Relaxed structures: Fm-3m ZrN(100) on Immm V3B4(110)

8 cells of ZrN(100) on 3 of V3B4(110), with [010] along [3-3-1]; the film is strained by +1.5% and −1.9% in the plane and +0.3% along its normal. The learned potential PET-MAD placed the film on the substrate, for up to three pairs of terminations. DFT then relaxed up to 6 Å on each side of the interface, with the rest of the substrate held and the rest of the film rigid, and the same atoms of each slab alone.

The interface (60 B, 48 N, 45 V and 48 Zr atoms), relaxed in r2SCAN+rVV10:
201
Lattice="6.3525 6.574 0 -6.3525 6.574 0 0 0 38.4" pbc="T T F"
B -0.211 0.826 7.649
B -2.329 7.4 7.649
B 1.906 7.4 7.649
B -2.329 5.748 7.651
B 1.906 5.748 7.651
B -0.211 12.322 7.651
V -4.518 6.574 7.783
V -0.283 6.574 7.783
V 3.952 6.574 7.783
B -1.292 1.824 8.53
B -3.411 4.751 8.531
B 0.824 4.751 8.531
B -3.41 8.398 8.53
B 0.825 8.398 8.53
B -1.294 11.325 8.531
V 0.82 2.446 8.71
V -1.298 4.129 8.711
V 2.937 4.129 8.711
V -1.298 9.02 8.71
V 2.937 9.02 8.71
V 0.819 10.703 8.711
B -4.402 5.703 9.733
B -0.167 5.703 9.733
B 4.068 5.703 9.733
B -4.402 7.445 9.732
B -0.167 7.445 9.732
B 4.068 7.445 9.732
V -2.303 6.572 9.777
V 1.932 6.572 9.777
V 6.167 6.572 9.777
B 0.904 1.796 10.782
V -1.21 2.473 10.77
V -3.327 4.101 10.77
V 0.908 4.101 10.77
B -1.213 4.778 10.782
B 3.022 4.778 10.782
B -1.214 8.37 10.782
B 3.021 8.37 10.782
V -3.327 9.047 10.77
V 0.908 9.047 10.77
V -1.209 10.675 10.77
B 0.904 11.352 10.782
B -0.126 0.861 11.845
B -2.243 5.713 11.845
B 1.992 5.713 11.845
B -2.244 7.435 11.845
B 1.991 7.435 11.845
B -0.126 12.287 11.845
V -4.359 6.574 11.853
V -0.124 6.574 11.853
V 4.111 6.574 11.853
B -1.169 1.798 12.888
V 0.956 2.478 12.885
V -1.148 4.109 12.893
V 3.071 4.108 12.901
B -3.278 4.77 12.882
B 0.959 4.775 12.913
B -3.278 8.378 12.881
B 0.959 8.373 12.913
V -1.148 9.039 12.893
V 3.071 9.04 12.901
V 0.956 10.67 12.885
B -1.169 11.35 12.888
B -4.311 5.709 13.938
V 6.274 6.574 13.936
B -4.311 7.439 13.938
B -0.065 5.716 13.978
B 4.149 5.713 13.966
V -2.18 6.574 13.954
V 2.038 6.574 13.971
B -0.065 7.432 13.978
B 4.149 7.436 13.966
B 1.005 1.791 14.986
V -1.091 2.472 14.985
V -3.236 4.097 14.979
B -1.111 4.798 15.022
B 3.087 4.817 15.039
B -1.111 8.35 15.022
B 3.087 8.331 15.039
V -3.236 9.051 14.978
V -1.091 10.676 14.985
B 1.005 11.357 14.986
V 1.007 4.129 15.067
V 1.007 9.019 15.067
V -4.274 6.574 15.96
V 4.228 6.574 16.02
B -0.02 0.849 16.095
B -2.172 5.734 16.13
V -0.018 6.574 16.105
B -2.172 7.414 16.13
B -0.02 12.299 16.095
B 2.083 5.711 16.341
B 2.083 7.437 16.341
B -1.005 1.89 17.024
V 3.31 4.115 17.01
B -3.254 4.747 17.027
B -3.254 8.402 17.027
V 3.309 9.034 17.009
B -1.005 11.258 17.024
V 1.088 2.368 17.118
V -1.137 4.164 17.052
V -1.136 8.984 17.052
V 1.088 10.78 17.118
B 1.085 4.648 17.75
B 1.085 8.5 17.75
Zr 5.876 6.574 18.628
Zr -3.657 6.574 18.848
Zr 2.741 6.574 18.794
Zr -0.472 6.574 19.055
N 1.097 1.588 19.258
Zr -0.525 3.119 19.331
Zr 2.729 3.15 19.32
N -1.959 4.964 19.335
N 1.145 4.961 19.32
N -1.959 8.184 19.336
N 1.145 8.187 19.32
Zr -0.525 10.029 19.331
Zr 2.729 9.998 19.32
N 1.097 11.56 19.258
N 4.208 4.991 19.378
N 4.208 8.156 19.379
Zr 1.123 4.966 21.538
N -3.639 6.574 21.494
N -0.449 6.574 21.484
N 2.674 6.574 21.524
Zr 1.123 8.182 21.539
Zr 1.106 1.591 21.567
N -0.477 3.282 21.584
N 2.703 3.285 21.581
Zr -2.036 4.976 21.588
Zr 4.257 4.991 21.586
N 5.868 6.574 21.558
Zr -2.036 8.172 21.588
Zr 4.257 8.157 21.587
N -0.477 9.866 21.584
N 2.703 9.864 21.581
Zr 1.106 11.558 21.567
N 1.112 1.643 23.872
Zr -0.476 3.287 23.872
Zr 2.7 3.287 23.872
N -2.064 4.931 23.872
N 1.112 4.931 23.872
N 4.288 4.931 23.872
Zr -3.652 6.574 23.872
Zr -0.476 6.574 23.872
Zr 2.7 6.574 23.872
Zr 5.876 6.574 23.872
N -2.064 8.218 23.872
N 1.112 8.218 23.872
N 4.288 8.218 23.872
Zr -0.476 9.861 23.872
Zr 2.7 9.861 23.872
N 1.112 11.505 23.872
Zr 1.112 1.643 26.168
N -0.476 3.287 26.168
N 2.7 3.287 26.168
Zr -2.064 4.931 26.168
Zr 1.112 4.931 26.168
Zr 4.288 4.931 26.168
N -3.652 6.574 26.168
N -0.476 6.574 26.168
N 2.7 6.574 26.168
N 5.876 6.574 26.168
Zr -2.064 8.218 26.168
Zr 1.112 8.218 26.168
Zr 4.288 8.218 26.168
N -0.476 9.861 26.168
N 2.7 9.861 26.168
Zr 1.112 11.505 26.168
Zr -0.477 3.286 28.445
Zr 2.7 3.286 28.445
Zr -3.653 6.573 28.445
Zr -0.477 6.573 28.445
Zr 2.7 6.573 28.445
Zr 5.876 6.573 28.445
Zr -0.477 9.86 28.445
Zr 2.7 9.86 28.445
N 1.114 1.643 28.478
N -2.062 4.93 28.478
N 1.114 4.93 28.478
N 4.29 4.93 28.478
N -2.062 8.217 28.478
N 1.114 8.217 28.478
N 4.29 8.217 28.478
N 1.114 11.504 28.478
Zr 1.114 1.644 30.632
Zr -2.063 4.931 30.632
Zr 1.114 4.931 30.632
Zr 4.29 4.931 30.632
Zr -2.063 8.218 30.632
Zr 1.114 8.218 30.632
Zr 4.29 8.218 30.632
Zr 1.114 11.505 30.632
N -0.472 3.288 30.834
N 2.704 3.288 30.834
N -3.648 6.575 30.834
N -0.472 6.575 30.834
N 2.704 6.575 30.834
N 5.88 6.575 30.834
N -0.472 9.862 30.834
N 2.704 9.862 30.834

The strained slab of Fm-3m ZrN(100) alone (48 N and 48 Zr atoms), relaxed in r2SCAN+rVV10:
96
Lattice="6.3525 6.574 0 -6.3525 6.574 0 0 0 25.6" pbc="T T F"
N 1.113 1.643 7.035
N -2.063 4.93 7.035
N 1.113 4.93 7.035
N 4.29 4.93 7.035
N -2.063 8.217 7.035
N 1.113 8.217 7.035
N 4.29 8.217 7.035
N 1.113 11.504 7.035
Zr -0.475 3.286 7.2
Zr 2.701 3.286 7.2
Zr -3.651 6.573 7.2
Zr -0.475 6.573 7.2
Zr 2.701 6.573 7.2
Zr 5.878 6.573 7.2
Zr -0.475 9.86 7.2
Zr 2.701 9.86 7.2
N -0.475 3.286 9.346
N 2.701 3.286 9.346
N -3.651 6.573 9.346
N -0.475 6.573 9.346
N 2.701 6.573 9.346
N 5.878 6.573 9.346
N -0.475 9.86 9.346
N 2.701 9.861 9.346
Zr 1.113 1.643 9.41
Zr -2.063 4.93 9.41
Zr 1.113 4.93 9.41
Zr 4.289 4.93 9.41
Zr -2.063 8.217 9.41
Zr 1.113 8.217 9.41
Zr 4.289 8.217 9.41
Zr 1.113 11.504 9.41
N 1.113 1.643 11.652
Zr -0.475 3.286 11.652
Zr 2.701 3.286 11.652
N -2.063 4.93 11.652
N 1.113 4.93 11.652
N 4.289 4.93 11.652
Zr -3.651 6.573 11.652
Zr -0.475 6.573 11.652
Zr 2.701 6.573 11.652
Zr 5.877 6.573 11.652
N -2.063 8.217 11.652
N 1.113 8.217 11.652
N 4.289 8.217 11.652
Zr -0.475 9.86 11.652
Zr 2.701 9.86 11.652
N 1.113 11.504 11.652
Zr 1.113 1.643 13.948
N -0.475 3.286 13.948
N 2.701 3.286 13.948
Zr -2.063 4.93 13.948
Zr 1.113 4.93 13.948
Zr 4.289 4.93 13.948
N -3.651 6.573 13.948
N -0.475 6.573 13.948
N 2.701 6.573 13.948
N 5.877 6.573 13.948
Zr -2.063 8.217 13.948
Zr 1.113 8.217 13.948
Zr 4.289 8.217 13.948
N -0.475 9.86 13.948
N 2.701 9.86 13.948
Zr 1.113 11.504 13.948
Zr -0.476 3.285 16.225
Zr 2.701 3.285 16.225
Zr -3.652 6.572 16.225
Zr -0.476 6.572 16.225
Zr 2.701 6.572 16.225
Zr 5.877 6.572 16.225
Zr -0.476 9.859 16.225
Zr 2.701 9.859 16.225
N 1.115 1.642 16.258
N -2.062 4.929 16.258
N 1.115 4.929 16.258
N 4.291 4.929 16.258
N -2.062 8.216 16.258
N 1.115 8.216 16.258
N 4.291 8.216 16.258
N 1.115 11.503 16.258
Zr 1.115 1.643 18.412
Zr -2.062 4.93 18.412
Zr 1.115 4.93 18.412
Zr 4.291 4.93 18.412
Zr -2.062 8.217 18.412
Zr 1.115 8.217 18.412
Zr 4.291 8.217 18.412
Zr 1.115 11.504 18.412
N -0.471 3.287 18.614
N 2.705 3.287 18.614
N -3.647 6.574 18.614
N -0.471 6.574 18.614
N 2.705 6.574 18.614
N 5.881 6.574 18.614
N -0.471 9.861 18.614
N 2.705 9.861 18.614

The interface (60 B, 48 N, 45 V and 48 Zr atoms), relaxed in r2SCAN+rVV10:
201
Lattice="6.3525 6.574 0 -6.3525 6.574 0 0 0 38.4" pbc="T T F"
B -1.243 1.861 7.627
B -3.36 4.718 7.626
B 0.875 4.718 7.626
B -3.36 8.435 7.627
B 0.875 8.435 7.627
B -1.242 11.292 7.626
V 0.823 2.511 7.711
V -1.296 4.068 7.709
V 2.939 4.068 7.709
V -1.295 9.085 7.711
V 2.94 9.085 7.711
V 0.822 10.642 7.709
B -4.43 5.721 8.52
B -0.195 5.721 8.52
B 4.04 5.722 8.52
B -4.429 7.428 8.517
B -0.194 7.428 8.517
B 4.041 7.428 8.517
V -2.327 6.574 8.71
V 1.908 6.574 8.71
V 6.143 6.574 8.71
B 0.916 1.77 9.72
V -1.216 2.48 9.743
V -3.334 4.094 9.742
V 0.901 4.094 9.742
B -1.202 4.804 9.72
B 3.033 4.804 9.72
B -1.201 8.344 9.72
B 3.034 8.344 9.72
V -3.333 9.054 9.743
V 0.902 9.054 9.743
V -1.216 10.668 9.742
B 0.916 11.378 9.72
B -0.138 0.859 10.769
B -2.255 5.715 10.769
B 1.98 5.715 10.769
V -4.369 6.574 10.771
V -0.134 6.574 10.771
V 4.101 6.574 10.771
B -2.256 7.433 10.769
B 1.979 7.433 10.769
B -0.138 12.289 10.769
B -1.164 1.796 11.835
V 0.952 2.471 11.836
V -1.166 4.103 11.836
V 3.069 4.103 11.836
B -3.282 4.778 11.835
B 0.953 4.778 11.835
B -3.282 8.37 11.835
B 0.953 8.37 11.835
V -1.166 9.045 11.836
V 3.069 9.045 11.836
V 0.951 10.677 11.836
B -1.165 11.352 11.835
B -4.316 5.715 12.892
B -0.087 5.711 12.879
B 4.15 5.712 12.871
V -2.194 6.574 12.893
V 2.039 6.574 12.875
V 6.273 6.574 12.884
B -4.316 7.433 12.892
B -0.086 7.437 12.879
B 4.15 7.436 12.871
V -1.111 2.463 13.949
B 3.116 4.782 13.935
B 3.116 8.366 13.935
V -1.111 10.684 13.949
B 1.001 1.785 13.955
V -3.235 4.119 13.974
V 0.999 4.101 13.952
B -1.12 4.785 13.963
B -1.12 8.364 13.963
V -3.235 9.029 13.974
V 0.999 9.046 13.952
B 1.001 11.362 13.955
V 4.188 6.574 14.947
B -0.051 0.869 15.017
B -2.166 5.705 15.033
B 2.076 5.704 15
V -4.26 6.574 15.035
V -0.012 6.574 14.953
B -2.166 7.443 15.033
B 2.076 7.443 15.001
B -0.051 12.279 15.017
V 1.064 2.442 16.028
V 3.181 4.098 15.985
V 3.182 9.05 15.985
V 1.064 10.705 16.028
V -1.055 4.119 16.056
V -1.055 9.029 16.057
B -1.048 1.856 16.194
B 1.104 4.696 16.185
B 1.104 8.451 16.185
B -1.049 11.292 16.194
B -3.161 4.743 16.255
B -3.161 8.404 16.255
B 0.04 5.748 16.938
B 4.165 5.729 16.945
B 0.04 7.399 16.938
B 4.165 7.419 16.944
V -1.963 6.573 17.046
V 6.237 6.574 17.02
B -4.291 5.718 17.145
V 2.122 6.573 17.074
B -4.29 7.429 17.145
Zr -2.736 4.882 19.07
Zr 0.513 4.864 19.071
Zr -2.737 8.259 19.073
Zr 0.512 8.277 19.073
Zr 0.594 1.649 19.231
Zr 3.758 4.9 19.193
N 2.122 6.571 19.225
Zr 3.759 8.24 19.193
Zr 0.594 11.492 19.231
N -1.053 3.266 19.333
N -1.227 6.57 19.287
N 5.445 6.57 19.307
N -1.053 9.875 19.334
N 2.117 3.364 19.351
N 2.117 9.778 19.352
N -4.233 6.569 19.577
N 0.517 4.946 21.441
N 0.517 8.195 21.442
N 0.534 1.643 21.525
N -2.644 4.909 21.49
N 3.724 4.946 21.483
Zr -1.089 6.57 21.484
Zr 2.095 6.57 21.49
Zr 5.32 6.57 21.538
N -2.644 8.231 21.49
N 3.725 8.195 21.483
N 0.534 11.497 21.524
Zr -1.055 3.307 21.58
Zr 2.125 3.307 21.589
Zr -4.203 6.57 21.618
Zr -1.055 9.834 21.58
Zr 2.126 9.834 21.589
Zr 0.531 1.639 23.859
N -1.057 3.283 23.859
N 2.119 3.283 23.859
Zr -2.645 4.926 23.859
Zr 0.531 4.926 23.859
Zr 3.707 4.926 23.859
N -4.233 6.57 23.859
N -1.057 6.57 23.859
N 2.119 6.57 23.859
N 5.295 6.57 23.859
Zr -2.645 8.214 23.859
Zr 0.531 8.214 23.859
Zr 3.707 8.214 23.859
N -1.057 9.857 23.859
N 2.119 9.857 23.859
Zr 0.531 11.501 23.859
N 0.531 1.639 26.155
Zr -1.057 3.283 26.155
Zr 2.119 3.283 26.155
N -2.645 4.926 26.155
N 0.531 4.926 26.155
N 3.707 4.926 26.155
Zr -4.233 6.57 26.155
Zr -1.057 6.57 26.155
Zr 2.119 6.57 26.155
Zr 5.295 6.57 26.155
N -2.645 8.214 26.155
N 0.531 8.214 26.155
N 3.707 8.214 26.155
Zr -1.057 9.857 26.155
Zr 2.119 9.857 26.155
N 0.531 11.501 26.155
Zr 0.531 1.638 28.433
Zr -2.646 4.925 28.433
Zr 0.531 4.925 28.433
Zr 3.707 4.925 28.433
Zr -2.646 8.212 28.433
Zr 0.531 8.212 28.433
Zr 3.707 8.212 28.433
Zr 0.531 11.499 28.433
N -1.055 3.282 28.465
N 2.121 3.282 28.465
N -4.231 6.569 28.465
N -1.055 6.569 28.465
N 2.121 6.569 28.465
N 5.297 6.569 28.465
N -1.055 9.856 28.465
N 2.121 9.856 28.465
Zr -1.055 3.283 30.619
Zr 2.121 3.283 30.619
Zr -4.232 6.57 30.619
Zr -1.055 6.57 30.619
Zr 2.121 6.57 30.619
Zr 5.297 6.57 30.619
Zr -1.055 9.857 30.619
Zr 2.121 9.857 30.619
N 0.535 1.64 30.821
N -2.641 4.927 30.821
N 0.535 4.927 30.821
N 3.712 4.927 30.821
N -2.641 8.214 30.821
N 0.535 8.214 30.821
N 3.712 8.214 30.821
N 0.535 11.501 30.821
